Relaxed surfaces of CdIn2F4 (I4/mmm)

Miller indices refer to the conventional cell with roughly a = 4.4 Å, c = 13.5 Å. A slab's termination, or an adsorbate's site, needn't be the most stable one. Unless it was free, the lattice is the bulk crystal's, which may come from another functional.

A (103) slab (8 Cd, 32 F and 16 In atoms), relaxed in r2SCAN+rVV10 with the first 22 atoms held:
56
Lattice="8.7877 0 0 -2.1969 9.3435 0 0 0 26.8885" pbc="T T F"
In 2.197 9.26 11.744
In 6.591 9.26 11.744
Cd 0 6.29 11.887
F 2.197 6.29 11.887
Cd 4.394 6.29 11.887
F 6.591 6.29 11.887
In 2.197 3.319 12.03
In 6.591 3.319 12.03
F 0 1.6 13.419
F 4.394 1.6 13.419
F 0 4.74 13.444
F 4.394 4.74 13.444
F 0 7.88 13.47
F 4.394 7.88 13.47
In 2.197 6.161 14.858
In 6.591 6.161 14.858
Cd 0 3.19 15.001
F 2.197 3.19 15.001
Cd 4.394 3.19 15.001
F 6.591 3.19 15.001
In 2.197 0.22 15.145
In 6.591 0.22 15.145
F -0.434 8.238 7.388
F 4.573 8.205 7.543
In 2.84 6.997 8.299
In 6.848 7.005 8.338
In 5.028 4.067 8.417
In 0.353 3.659 8.573
F 4.478 0.007 8.689
Cd 6.648 0.458 9.036
Cd 2.309 0.134 9.078
F 6.846 2.643 9.056
F 6.59 9.242 9.145
F 1.864 2.169 9.592
F -0.2 7.457 9.994
F 4.082 7.688 10.157
F 4.595 4.421 10.567
F 0.266 4.315 10.698
F 6.493 0.81 11.28
F 6.688 8.67 15.609
F 4.128 5.165 16.19
F -0.201 5.059 16.322
F 0.312 1.792 16.731
F 4.594 2.022 16.894
F 2.529 7.311 17.296
F 6.591 0.238 17.744
Cd 4.281 0.002 17.811
F 6.335 6.837 17.832
Cd 6.534 9.022 17.853
F 2.113 0.129 18.199
In 4.041 5.821 18.315
In -0.634 5.412 18.471
In 1.554 2.483 18.589
In 6.334 2.475 18.55
F -0.179 1.275 19.345
F 4.828 1.241 19.5

A (101) slab (8 Cd, 32 F and 16 In atoms), relaxed in r2SCAN+rVV10 with the first 26 atoms held:
56
Lattice="7.3154 0 0 2.6391 8.3821 0 0 0 31.0616" pbc="T T F"
In 1.815 1.732 11.991
In 3.134 5.923 11.991
F 3.965 1.055 12.739
F 5.284 5.246 12.739
Cd 5.996 0.415 13.446
F 6.656 2.511 13.446
Cd 7.315 4.607 13.446
F 7.975 6.702 13.446
F 2.031 3.967 14.152
F 3.351 8.158 14.152
In 4.181 3.29 14.9
In 5.501 7.481 14.9
F 5.336 0.623 15.531
F 6.656 4.814 15.531
In 7.811 2.147 16.162
In 9.13 6.338 16.162
F 2.645 1.47 16.91
F 3.965 5.661 16.91
Cd 4.676 0.831 17.616
F 5.336 2.926 17.616
Cd 5.996 5.022 17.616
F 6.656 7.117 17.616
F 6.707 0.191 18.322
F 8.027 4.382 18.322
In 2.862 3.705 19.07
In 4.181 7.897 19.07
F 2.686 8.172 7.169
In 2.01 1.401 7.453
In 3.779 6.182 7.465
F 7.51 2.205 8.797
F 2.744 3.155 9.127
F 6.414 5.505 9.095
F 2.062 6.175 9.07
F 4.425 7.968 9.078
Cd 6.741 0.085 9.242
Cd 8.16 4.288 9.333
F 4.641 0.734 9.41
In 4.69 2.843 10.35
In 6.111 7.22 10.582
F 6.963 0.176 11.4
F 8.362 4.261 11.489
F 3.63 1.176 19.573
F 5.028 5.262 19.662
In 8.52 6.6 20.479
In 7.302 2.595 20.712
Cd 3.831 1.15 21.728
F 7.351 4.704 21.652
Cd 5.251 5.352 21.82
F 1.933 2.282 21.935
F 2.89 5.851 21.983
F 5.253 7.644 21.992
F 8.217 8.315 21.967
F 4.482 3.232 22.264
In 2.666 4.036 23.609
In 3.537 7.638 23.597
F 4.63 5.648 23.892

A (105) slab (10 Cd, 40 F and 20 In atoms), relaxed in r2SCAN+rVV10 with the first 24 atoms held:
70
Lattice="8.7877 0 0 -2.1969 12.8268 0 0 0 25.7235" pbc="T T F"
F 2.197 4.143 10.94
F 6.591 4.143 10.94
In 0 11.98 11.175
In 4.394 11.98 11.175
F 2.197 7.182 11.727
F 6.591 7.182 11.727
In 0 2.385 12.28
In 4.394 2.385 12.28
F 2.197 10.222 12.514
F 6.591 10.222 12.514
F 0 5.301 12.862
Cd 2.197 5.301 12.862
F 4.394 5.301 12.862
Cd 6.591 5.301 12.862
F 2.197 0.38 13.209
F 6.591 0.38 13.209
In 0 8.217 13.444
In 4.394 8.217 13.444
F 2.197 3.42 13.996
F 6.591 3.42 13.996
In 2.197 11.449 14.548
In 6.591 11.449 14.548
F 2.197 6.459 14.783
F 6.591 6.459 14.783
F 0.375 1.427 7.019
In -0.579 9.284 7.346
F 7.335 3.918 7.95
In 3.976 10.145 7.871
In 0.731 3.32 8.023
F 4.577 12.326 8.209
Cd 0.135 0.031 8.605
F 1.13 8.695 8.626
F 7.076 7.94 8.845
F 6.888 10.692 8.92
F 4.622 4.442 8.968
F 2.392 0.395 9.086
Cd 4.637 0.599 9.059
In 6.057 2.936 9.234
In 2.803 5.626 9.324
F 2.394 11.15 9.314
F 8.228 1.961 9.556
In -0.503 6.304 9.956
F 4.31 9.353 10.322
Cd 2.066 9.094 10.547
Cd 6.534 9.185 10.603
F -0.079 8.77 11.117
F 4.329 0.064 11.346
F 4.458 10.539 14.378
F 0.079 1.832 14.606
Cd 2.253 1.417 15.12
Cd 6.722 1.508 15.177
F 4.477 1.249 15.401
In 0.503 4.298 15.768
F 0.56 8.641 16.168
In 5.985 4.976 16.399
F 4.197 12.279 16.41
In 2.73 7.666 16.489
F 6.396 10.207 16.638
Cd 4.151 10.003 16.664
F 4.166 6.16 16.755
F -0.297 12.737 16.804
F 1.712 2.662 16.878
F 7.658 1.907 17.098
Cd -0.135 10.571 17.118
F 2.014 11.103 17.515
In -0.731 7.282 17.7
F 1.452 6.684 17.774
In 4.812 0.457 17.853
In 0.579 1.318 18.378
F -0.375 9.175 18.704

A (001) slab (2 Cd, 8 F and 4 In atoms), relaxed in r2SCAN+rVV10 with the first 4 atoms held:
14
Lattice="4.3939 0 0 0 4.3939 0 0 0 25.4899" pbc="T T F"
In 2.197 2.197 11.438
F 0 0 11.677
F 2.197 2.197 13.813
In 0 0 14.052
F 0 0 7.277
In 2.197 2.197 7.448
Cd 0 0 9.425
F 2.197 0 9.404
F 0 2.197 9.404
F 2.197 0 16.086
F 0 2.197 16.086
Cd 2.197 2.197 16.065
In 0 0 18.042
F 2.197 2.197 18.213

A (103) slab (12 Cd, 48 F and 24 In atoms), relaxed in r2SCAN+rVV10 with the first 26 atoms held:
84
Lattice="8.7877 0 0 -2.1969 9.3435 0 0 0 33.1174" pbc="T T F"
F 0 7.88 13.47
F 4.394 7.88 13.47
In 2.197 6.161 14.858
In 6.591 6.161 14.858
Cd 0 3.19 15.001
F 2.197 3.19 15.001
Cd 4.394 3.19 15.001
F 6.591 3.19 15.001
In 2.197 0.22 15.145
In 6.591 0.22 15.145
F 2.197 7.844 16.533
F 6.591 7.844 16.533
F 0 1.64 16.559
F 4.394 1.64 16.559
F 0 4.78 16.584
F 4.394 4.78 16.584
In 2.197 3.061 17.973
In 6.591 3.061 17.973
Cd 0 0.091 18.116
F 2.197 0.091 18.116
Cd 4.394 0.091 18.116
F 6.591 0.091 18.116
In 0 6.464 18.259
In 4.394 6.464 18.259
F 2.197 4.745 19.648
F 6.591 4.745 19.648
F -0.902 8.585 7.44
F 4.515 8.338 7.755
In 0.096 3.875 8.347
In 5.105 4.233 8.285
In 2.667 7.107 8.432
In 6.575 7.182 8.368
F 2.081 9.304 8.626
Cd 2.09 0.258 9.192
F 1.48 2.362 9.188
F 6.943 2.698 9.213
Cd 6.407 0.545 9.287
F 6.371 9.143 9.579
F -0.147 7.397 9.806
F 3.794 7.881 10.367
F 4.974 4.606 10.535
F 0.104 4.491 10.605
F 5.185 1.555 10.909
In 3.259 0.901 11.751
In 6.487 3.3 11.767
F 2.154 5.893 11.757
Cd 4.351 6.333 11.848
Cd -0.074 6.482 11.775
In 1.78 3.658 11.888
F 6.524 6.962 11.888
In 8.217 0.002 12.072
F 0.252 4.698 13.303
F 4.488 4.75 13.405
F 4.266 1.374 13.573
F 0.46 1.297 13.805
F 3.934 1.984 19.313
F 0.128 1.907 19.545
F 6.496 7.874 19.712
F 1.945 7.926 19.815
In 4.965 3.279 21.046
F 4.461 5.662 21.23
In 0.417 8.966 21.23
Cd 2.27 6.142 21.342
Cd 6.634 6.291 21.27
In 1.135 2.38 21.366
F 0.043 6.731 21.36
In 4.498 9.324 21.35
F 7.997 1.726 22.209
F 2.093 8.133 22.512
F 6.011 8.018 22.582
F 7.191 4.743 22.75
F 2.344 5.227 23.312
F 4.614 3.481 23.539
Cd 6.775 2.736 23.831
F 6.239 0.583 23.905
F 2.914 0.919 23.93
Cd 2.304 3.023 23.926
F 0.116 3.32 24.491
In 4.41 5.442 24.749
In -0.47 5.517 24.685
In 5.88 8.391 24.832
In 2.101 8.749 24.77
F 6.47 4.287 25.363
F 3.098 4.039 25.677

A (105) slab (16 Cd, 64 F and 32 In atoms), relaxed in r2SCAN+rVV10 with the first 38 atoms held:
112
Lattice="8.7877 0 0 -2.1969 12.8268 0 0 0 32.5296" pbc="T T F"
F 2.197 0.38 13.209
F 6.591 0.38 13.209
In 0 8.217 13.444
In 4.394 8.217 13.444
F 2.197 3.42 13.996
F 6.591 3.42 13.996
In 2.197 11.449 14.548
In 6.591 11.449 14.548
F 2.197 6.459 14.783
F 6.591 6.459 14.783
F 0 1.538 15.13
Cd 2.197 1.538 15.13
F 4.394 1.538 15.13
Cd 6.591 1.538 15.13
F 0 9.444 15.478
F 4.394 9.444 15.478
In 0 4.455 15.713
In 4.394 4.455 15.713
F 0 12.484 16.265
F 4.394 12.484 16.265
In 2.197 7.686 16.817
In 6.591 7.686 16.817
F 2.197 2.697 17.052
F 6.591 2.697 17.052
Cd 0 10.602 17.399
F 2.197 10.602 17.399
Cd 4.394 10.602 17.399
F 6.591 10.602 17.399
F 0 5.681 17.747
F 4.394 5.681 17.747
In 0 0.692 17.981
In 4.394 0.692 17.981
F 0 8.721 18.534
F 4.394 8.721 18.534
In 2.197 3.923 19.086
In 6.591 3.923 19.086
F 0 11.76 19.32
F 4.394 11.76 19.32
F 0.266 1.171 7.242
In -0.407 9.091 7.498
In 4.122 9.835 7.823
In 0.546 3.152 8.034
F 7.118 3.545 8
F 4.715 11.932 8.391
F 6.947 7.757 8.856
F -1.624 10.445 8.928
F 2.248 10.752 8.871
Cd -2.048 12.667 8.911
In 2.823 5.359 9.179
F 2.459 0.257 9.298
Cd 4.711 0.091 9.377
In 6.024 2.483 9.406
F 0.671 8.364 9.389
F 4.532 4.002 9.47
F 8.241 1.891 9.741
In -0.405 6.237 9.786
F 4.297 9.274 10.157
Cd 6.526 9.103 10.597
Cd 1.992 9.502 10.758
F 6.68 3.654 11.149
F 2.178 4.127 11.098
F 1.615 11.794 11.303
In -0.526 12.216 11.336
F 6.974 7.109 11.538
In 4.537 11.812 11.506
F -0.242 9.834 11.605
F 1.892 7.49 11.827
In 3.796 2.677 12.09
In -0.24 2.616 12.24
F 5.827 9.931 12.593
F 4.287 4.899 12.69
F 3.046 9.965 12.75
F -0.11 5.041 12.782
Cd 6.441 5.35 12.838
Cd 2.091 5.503 12.838
Cd 4.5 6.638 19.692
Cd 0.149 6.791 19.692
F 6.701 7.1 19.748
F 3.545 2.175 19.78
F 2.303 7.242 19.84
F 0.764 2.21 19.937
In 6.83 9.524 20.289
In 2.795 9.463 20.439
F 4.699 4.65 20.702
F 6.832 2.307 20.925
In 2.053 0.328 21.024
F -0.383 5.031 20.991
F 4.976 0.347 21.226
In 4.92 12.751 21.194
F 4.413 8.014 21.431
F -0.089 8.486 21.381
Cd 4.599 2.638 21.772
Cd 0.065 3.037 21.932
F 2.294 2.866 22.372
In 6.996 5.903 22.744
F -1.65 10.249 22.788
F 5.919 3.776 23.141
F 2.059 8.138 23.059
In 0.567 9.657 23.123
F 4.132 11.883 23.232
Cd 1.88 12.05 23.152
In 3.768 6.781 23.351
F 8.215 1.695 23.602
Cd 6.442 12.3 23.618
F 4.343 1.388 23.659
F -0.357 4.384 23.674
F 1.876 0.208 24.139
F -0.527 8.596 24.53
In 6.045 8.989 24.495
In 2.469 2.305 24.707
In 6.998 3.05 25.031
F 6.325 10.969 25.288

A (211) slab (18 Cd, 72 F and 36 In atoms), relaxed in r2SCAN+rVV10 with the first 44 atoms held:
126
Lattice="9.5983 0 0 4.4815 13.707 0 0 0 31.8735" pbc="T T F"
F 9.095 0.517 13.021
F 6.537 7.37 13.021
In 4.4 2.523 13.315
In 11.44 9.376 13.315
F 6.039 0.839 13.664
F 3.48 7.693 13.664
F 1.509 2.676 13.993
Cd 5.029 6.103 13.993
F 8.548 9.529 13.993
Cd 12.068 12.956 13.993
F 6.577 4.512 14.322
F 4.018 11.366 14.322
In 8.215 2.829 14.671
In 5.657 9.683 14.671
F 3.52 4.835 14.965
F 10.56 11.689 14.965
In 8.423 6.841 15.259
In 5.865 13.695 15.259
F 10.062 5.158 15.608
F 7.503 12.011 15.608
F 8.09 0.141 15.937
Cd 2.011 3.568 15.937
F 5.531 6.995 15.937
Cd 9.051 10.421 15.937
F 3.559 1.978 16.266
F 10.599 8.831 16.266
In 5.198 0.294 16.614
In 2.64 7.148 16.614
F 10.101 2.3 16.909
F 7.543 9.154 16.909
In 5.406 4.307 17.203
In 12.446 11.16 17.203
F 7.045 2.623 17.551
F 4.486 9.477 17.551
Cd 8.593 1.033 17.88
F 2.514 4.46 17.88
Cd 6.034 7.887 17.88
F 9.554 11.313 17.88
F 7.582 6.296 18.21
F 5.024 13.15 18.21
In 9.221 4.613 18.558
In 6.663 11.467 18.558
F 4.526 6.619 18.852
F 11.566 13.473 18.852
In 12.394 10.397 7.14
F 9.888 1.642 7.565
In 9.39 3.894 7.616
In 5.833 5.429 8.08
F 4.757 10.179 8.08
F 12.299 12.357 8.402
In 2.736 1.487 8.521
F 9.465 10.836 8.494
F 1.792 3.652 8.675
In 7.352 11.633 8.68
Cd 8.413 0.657 8.763
F 3.916 6.184 9.079
F 7.959 2.8 9.239
In 9.973 8.583 9.215
F 4.971 3.678 9.385
F 11.92 9.977 9.485
F 6.445 0.501 9.78
F 7.021 9.781 10.014
F 6.361 6.464 10.13
Cd 10.671 11.881 10.079
Cd 4.62 10.106 10.235
Cd 3.002 4.506 10.306
F 0.33 0.662 10.388
F 8.535 12.488 10.499
F 2.911 2.259 10.784
In 6.322 2.512 10.814
In 4.353 7.453 10.835
F 2.257 6.643 11.016
F 9.776 9.949 11.168
F 8.891 7.325 11.409
F 10.738 4.208 11.586
In 7.582 5.501 11.74
In 4.794 12.433 11.676
F 4.478 5.506 11.845
F 11.953 12.241 11.857
Cd 1.045 2.018 12.004
Cd 7.787 9.165 11.965
F 6.431 13.659 12.462
F 6.609 10.949 12.699
In 8.487 12.493 12.836
In 10.656 6.158 12.851
In 2.576 1.496 19.037
In 10.005 7.831 19.023
F 4.454 3.04 19.175
F 4.631 0.33 19.412
Cd 3.276 4.824 19.908
Cd 10.017 11.971 19.87
F 8.708 1.748 20.017
F 6.585 8.483 20.028
In 3.48 8.488 20.134
In 6.268 1.557 20.198
F 9.923 9.781 20.288
F 11.77 6.664 20.464
F 10.885 4.04 20.706
F 8.806 7.346 20.858
In 6.71 6.536 21.038
In 4.74 11.478 21.059
F 8.152 11.73 21.09
F 2.527 1.501 21.375
F 10.733 13.328 21.485
Cd 6.442 3.883 21.639
Cd 8.061 9.483 21.568
F 4.702 7.526 21.743
Cd 9.99 2.109 21.794
F 4.042 4.208 21.859
F 4.618 13.488 22.093
F 8.741 4.012 22.388
F 6.092 10.311 22.489
F 12.702 11.189 22.635
In 10.688 5.406 22.658
F 7.147 7.805 22.795
Cd 12.248 13.333 23.111
In 3.711 2.356 23.194
F 9.271 10.337 23.199
F 1.598 3.153 23.379
In 8.327 12.503 23.352
F 8.362 1.633 23.471
F 6.305 3.81 23.794
In 5.23 8.56 23.793
In 11.271 10.095 24.257
F 10.773 12.347 24.308
In 8.267 3.593 24.733

A (101) slab (12 Cd, 48 F and 24 In atoms), relaxed in r2SCAN+rVV10 with the first 26 atoms held:
84
Lattice="7.3154 0 0 2.6391 8.3821 0 0 0 39.4024" pbc="T T F"
In 7.811 2.147 16.162
In 9.13 6.338 16.162
F 2.645 1.47 16.91
F 3.965 5.661 16.91
Cd 4.676 0.831 17.616
F 5.336 2.926 17.616
Cd 5.996 5.022 17.616
F 6.656 7.117 17.616
F 6.707 0.191 18.322
F 8.027 4.382 18.322
In 2.862 3.705 19.07
In 4.181 7.897 19.07
F 4.017 1.039 19.701
F 5.336 5.23 19.701
In 6.491 2.563 20.332
In 7.811 6.754 20.332
F 1.326 1.886 21.08
F 2.645 6.077 21.08
Cd 3.357 1.246 21.786
F 4.017 3.342 21.786
Cd 4.676 5.437 21.786
F 5.336 7.533 21.786
F 5.388 0.607 22.493
F 6.707 4.798 22.493
In 1.542 4.121 23.241
In 2.862 8.312 23.241
F 6.794 0.073 7.143
In 1.371 1.581 7.382
In 3.129 6.362 7.515
F 6.913 2.452 8.727
F 2.097 3.581 8.92
F 8.608 6.484 8.968
F 5.686 5.793 9.101
F 3.778 8.135 9.114
Cd 6.073 0.362 9.189
Cd 7.447 4.556 9.241
F 3.941 0.875 9.382
In 3.733 3.007 10.382
In 5.41 7.452 10.593
F 6.47 0.677 11.321
F 7.719 4.775 11.385
In 1.16 1.814 11.961
In 2.546 5.858 11.961
F 6.738 2.667 13.208
F 8.119 6.835 13.255
Cd 5.686 0.666 13.422
F 3.558 1.215 13.505
Cd 6.942 4.897 13.453
F 4.772 5.176 13.465
F 0.707 0.336 13.618
F 1.946 4.342 13.592
In 5.244 7.873 14.782
In 3.818 3.591 14.865
F 5.648 0.523 15.606
F 7.01 4.743 15.627
F 2.343 1.526 23.775
F 3.704 5.746 23.796
In 5.535 2.678 24.537
In 6.748 6.777 24.62
F 7.406 1.927 25.81
F 8.646 5.932 25.785
F 4.581 1.092 25.938
Cd 2.411 1.372 25.949
F 5.795 5.053 25.898
Cd 3.667 5.602 25.98
F 3.873 7.815 26.148
F 2.615 3.601 26.194
In 6.807 0.41 27.442
In 8.193 4.454 27.441
F 1.634 1.494 28.018
F 2.883 5.592 28.081
In 6.581 7.198 28.81
In 5.619 3.261 29.02
F 5.412 5.393 30.02
Cd 1.906 1.712 30.162
Cd 3.28 5.907 30.214
F 3.666 0.476 30.301
F 8.214 6.516 30.288
F 3.384 8.167 30.435
F 7.256 2.688 30.483
F 2.44 3.816 30.675
In 8.863 8.289 31.888
In 7.982 4.688 32.021
F 2.559 6.195 32.26

A (114) slab (5 Cd, 20 F and 10 In atoms), relaxed in r2SCAN+rVV10 with the first 13 atoms held:
35
Lattice="6.2139 0 0 3.1069 9.0816 0 0 0 25.7089" pbc="T T F"
F 3.107 3.194 11.319
In 6.214 3.368 11.483
F 4.66 5.893 11.722
F 7.767 5.893 11.722
In 3.107 8.417 11.96
F 6.214 8.592 12.124
Cd 3.107 4.83 12.854
F 6.214 1.068 13.585
In 3.107 1.242 13.749
F 1.553 3.767 13.987
F 4.66 3.767 13.987
In 6.214 6.292 14.226
F 3.107 6.466 14.39
In 5.521 3.829 7.306
F 6.154 1.732 7.565
F 3.601 3.027 8.407
Cd 5.862 0.332 9.136
F 7.689 7.495 9.078
In 2.701 5.474 9.223
F 4.345 7.884 9.448
F 6.434 4.817 9.557
In 3.481 1.576 9.953
F 1.386 1.492 10.159
Cd 6.089 6.968 10.475
Cd 6.089 2.691 15.234
F 7.599 8.168 15.55
In 3.481 8.084 15.756
F 6.434 4.843 16.152
F 4.345 1.776 16.261
In 2.701 4.186 16.486
Cd 2.755 0.246 16.573
F 1.475 2.164 16.631
F 3.601 6.633 17.302
F 6.154 7.928 18.144
In 5.521 5.831 18.403

A (116) slab (6 Cd, 24 F and 12 In atoms), relaxed in r2SCAN+rVV10 with the first 16 atoms held:
42
Lattice="6.2139 0 0 0 11.4342 0 0 0 25.1776" pbc="T T F"
F 1.553 7.635 10.789
F 4.66 7.635 10.789
In 0 10.062 11.523
F 3.107 2.537 11.66
Cd 0 6.369 11.689
F 3.107 10.201 11.718
In 0 2.675 11.855
F 1.553 5.102 12.589
F 4.66 5.102 12.589
In 3.107 7.53 13.323
F 0 0.004 13.459
Cd 3.107 3.836 13.489
F 0 7.668 13.518
In 3.107 0.142 13.654
F 1.553 2.57 14.388
F 4.66 2.57 14.388
F 0.236 1.602 7.346
In 0.486 3.785 7.522
In 0.433 7.558 8.271
F 2.67 7.201 8.429
F 2.442 3.16 8.666
F 1.413 9.67 8.675
Cd 0.386 0.233 8.958
F 4.813 10.342 9.194
Cd 3.202 8.954 9.782
In 2.815 1.386 9.851
F 4.91 1.596 9.859
F 0.686 5.08 9.923
In 3.041 5.299 9.899
In 6.148 4.906 15.278
F 3.793 5.125 15.255
F 1.803 8.609 15.319
In 5.922 8.819 15.327
Cd 0.095 1.251 15.396
F 1.706 11.297 15.984
Cd 3.493 9.972 16.22
F 4.52 0.535 16.503
F 5.549 7.044 16.511
F 5.777 3.004 16.748
In 3.54 2.647 16.907
In 3.593 6.42 17.656
F 3.343 8.603 17.832

A (116) slab (9 Cd, 36 F and 18 In atoms), relaxed in r2SCAN+rVV10 with the first 23 atoms held:
63
Lattice="6.2139 0 0 0 11.4342 0 0 0 30.5764" pbc="T T F"
F 1.553 5.102 12.589
F 4.66 5.102 12.589
In 3.107 7.53 13.323
F 0 0.004 13.459
Cd 3.107 3.836 13.489
F 0 7.668 13.518
In 3.107 0.142 13.654
F 1.553 2.57 14.388
F 4.66 2.57 14.388
In 0 4.997 15.123
Cd 0 1.303 15.288
F 3.107 5.136 15.317
F 3.107 8.905 15.259
In 0 9.044 15.454
F 1.553 0.037 16.188
F 4.66 0.037 16.188
In 3.107 2.464 16.922
F 0 2.603 17.117
F 0 6.373 17.059
Cd 3.107 10.205 17.088
In 3.107 6.511 17.253
F 1.553 8.939 17.988
F 4.66 8.939 17.988
F 0.541 1.113 7.573
In 0.114 3.243 7.755
In 0.563 7.405 8.041
F 2.803 7.178 8.634
F 1.394 9.477 8.773
F 2.235 3.187 8.939
F 4.43 10.697 9.366
Cd 0.415 11.418 9.39
F 5.019 1.941 9.604
In 3.138 5.201 9.844
F 0.881 5.618 9.783
In 2.967 1.273 9.867
Cd 3.22 8.948 9.939
F 5.177 7.974 10.517
F 1.674 8.058 11.333
Cd 0.021 6.381 11.656
In 6.137 9.854 11.715
F 3.569 2.264 11.849
In 5.941 2.7 11.826
F 3.915 9.73 12.129
F 3.915 4.311 18.448
F 3.569 0.343 18.728
In 5.941 11.341 18.75
In 6.137 4.187 18.861
Cd 0.021 7.66 18.92
F 1.674 5.983 19.243
F 5.177 6.067 20.06
Cd 3.22 5.093 20.638
In 2.967 1.334 20.709
In 3.138 8.84 20.732
F 0.881 8.423 20.793
F 5.019 0.666 20.972
Cd 0.415 2.623 21.187
F 4.43 3.344 21.211
F 2.235 10.854 21.637
F 1.394 4.564 21.803
F 2.803 6.863 21.942
In 0.563 6.636 22.535
In 0.114 10.798 22.821
F 0.541 1.493 23.003

A (114) slab (8 Cd, 32 F and 16 In atoms), relaxed in r2SCAN+rVV10 with the first 20 atoms held:
56
Lattice="6.2139 0 0 3.1069 9.0816 0 0 0 32.5063" pbc="T T F"
F 6.214 1.068 13.585
In 3.107 1.242 13.749
F 1.553 3.767 13.987
F 4.66 3.767 13.987
In 6.214 6.292 14.226
F 3.107 6.466 14.39
Cd 6.214 2.704 15.12
F 6.214 8.024 15.851
In 3.107 8.198 16.015
F 1.553 1.641 16.253
F 4.66 1.641 16.253
In 3.107 4.166 16.492
F 6.214 4.34 16.655
Cd 3.107 0.578 17.386
F 3.107 5.898 18.117
In 6.214 6.072 18.28
F 4.66 8.597 18.519
F 7.767 8.597 18.519
In 6.214 2.04 18.757
F 3.107 2.214 18.921
In 5.325 3.754 7.381
F 6.235 1.878 8.144
In 2.277 5.777 8.193
F 3.564 3.291 8.95
F 7.4 7.611 9.076
F 3.886 7.274 9.195
F 6.241 5.04 9.258
Cd 5.997 0.167 9.492
F 1.946 0.421 10.17
In 3.772 1.604 10.177
Cd 5.764 7.078 10.393
In 6.293 3.733 11.187
F 4.692 5.459 11.52
F 7.532 5.65 11.606
F 2.934 2.763 11.754
In 3.076 8.264 12.418
F 5.354 7.99 12.489
Cd 3.05 4.818 12.793
Cd 3.05 7.545 19.714
F 5.354 4.374 20.017
In 3.076 4.1 20.088
F 6.04 0.519 20.753
F 7.532 6.714 20.901
F 4.692 6.905 20.986
In 6.293 8.63 21.319
Cd 5.764 5.286 22.113
In 0.665 1.678 22.329
F 5.053 2.861 22.336
Cd 2.89 3.115 23.014
F 6.241 7.324 23.249
F 3.886 5.09 23.312
F 7.4 4.752 23.43
F 3.564 9.073 23.557
In 2.277 6.587 24.313
F 3.128 1.404 24.363
In 5.325 8.61 25.126

A (102) slab (18 Cd, 72 F and 36 In atoms), relaxed in r2SCAN+rVV10 with the first 48 atoms held:
126
Lattice="8.7877 0 0 0 15.8957 0 0 0 30.8562" pbc="T T F"
F 2.197 5.519 12.682
F 6.591 5.519 12.682
Cd 0 13.467 12.682
F 2.197 13.467 12.682
Cd 4.394 13.467 12.682
F 6.591 13.467 12.682
F 2.197 2.435 13.272
F 6.591 2.435 13.272
In 2.197 10.582 13.405
In 6.591 10.582 13.405
In 0 7.189 13.79
In 4.394 7.189 13.79
F 0 15.336 13.922
F 4.394 15.336 13.922
F 0 4.304 14.513
Cd 2.197 4.304 14.513
F 4.394 4.304 14.513
Cd 6.591 4.304 14.513
F 0 12.252 14.513
F 4.394 12.252 14.513
F 0 9.168 15.103
F 4.394 9.168 15.103
In 0 1.419 15.235
In 4.394 1.419 15.235
In 2.197 13.922 15.621
In 6.591 13.922 15.621
F 2.197 6.174 15.753
F 6.591 6.174 15.753
F 2.197 3.09 16.343
F 6.591 3.09 16.343
Cd 0 11.038 16.343
F 2.197 11.038 16.343
Cd 4.394 11.038 16.343
F 6.591 11.038 16.343
F 2.197 0.006 16.934
F 6.591 0.006 16.934
In 2.197 8.153 17.066
In 6.591 8.153 17.066
In 0 4.76 17.452
In 4.394 4.76 17.452
F 0 12.907 17.584
F 4.394 12.907 17.584
F 0 1.875 18.174
Cd 2.197 1.875 18.174
F 4.394 1.875 18.174
Cd 6.591 1.875 18.174
F 0 9.823 18.174
F 4.394 9.823 18.174
F 7.865 8.967 7.225
In 8.665 6.952 7.61
F 8.769 15.1 7.962
F 4.511 15.197 8.047
In 6.343 3.017 8.055
In 1.892 3.219 8.054
In 4.414 6.149 8.219
F 6.37 7.328 8.777
In 0.414 13.126 8.789
In 5.71 13.596 8.813
Cd 6.734 9.635 8.94
F 3.796 12.444 8.99
F 4.167 2.649 9.06
F 1.353 8.038 9.136
F 8.458 2.861 9.227
F 1.912 1.226 9.362
Cd 8.532 0.61 9.535
F 6.342 1.127 9.569
Cd 4.068 0.524 9.741
F 5.725 4.811 9.762
In 4.342 10.588 9.773
F 2.367 4.588 9.96
In 0.316 9.779 10.315
F 2.358 10.35 10.347
F 4.086 6.921 10.407
F 8.489 6.234 10.489
F 0.082 14.482 10.661
F 4.755 14.49 10.693
Cd 1.889 6.643 10.789
Cd 6.363 6.738 10.913
In 4.179 3.73 11.265
In 8.599 3.876 11.554
F 0.159 1.202 11.687
F 4.584 11.394 11.728
F 1.084 8.484 11.896
F 0.305 11.294 11.943
In 2.251 0.641 12.037
In 6.622 0.388 12.31
F 6.123 8.358 12.358
F 3.938 6.984 18.496
In 4.427 14.954 18.552
In 0.058 14.697 18.821
F 6.898 4.047 18.912
F 7.674 6.862 18.956
F 2.382 3.95 19.125
F 6.753 14.142 19.171
In 6.4 11.466 19.302
In 1.984 11.613 19.593
Cd 4.166 8.603 19.943
Cd 8.481 8.7 20.068
F 2.56 0.85 20.162
F 6.667 0.861 20.196
F 6.292 9.113 20.361
F 0.16 4.997 20.503
In 6.904 5.565 20.537
F 1.89 8.415 20.451
F 0.175 10.752 20.899
In 2.142 4.756 21.08
F 3.526 10.528 21.093
Cd 1.872 14.818 21.118
F 4.145 14.216 21.289
Cd 6.337 14.731 21.325
F 8.504 14.117 21.5
F 6.264 12.48 21.631
F 7.94 7.305 21.719
F 1.971 12.693 21.798
F 1.597 2.898 21.859
Cd 4.534 5.706 21.913
In 3.512 1.749 22.04
In 6.994 2.218 22.069
F 4.176 8.014 22.079
In 2.216 9.192 22.637
F 2.317 0.147 22.809
In 8.485 12.121 22.806
In 4.148 12.324 22.803
F 6.565 0.243 22.896
In 6.468 8.384 23.252
F 5.667 6.367 23.629
